Relaxed crystal structures

Ca2LaNbO6 (P21), relaxed in r2SCAN:
{"group": "P2_1", "cell": {"a": 5.663, "b": 5.892, "c": 8.171, "beta": 89.87}, "sites": [["La", "2a", 0.7345, 0.053, -0.0025], ["Ca", "2a", 0.7617, 0.9483, 0.5072], ["Ca", "2a", 0.7511, 0.4997, 0.7401], ["Nb", "2a", 0.2489, -0.0005, 0.739], ["O", "2a", 0.8579, 0.4575, 0.0178], ["O", "2a", 0.6285, 0.5635, 0.4772], ["O", "2a", 0.4337, 0.2753, 0.8205], ["O", "2a", 0.0854, 0.7139, 0.6823], ["O", "2a", 0.4671, 0.3137, 0.1947], ["O", "2a", 0.0402, 0.6717, 0.2988]]}
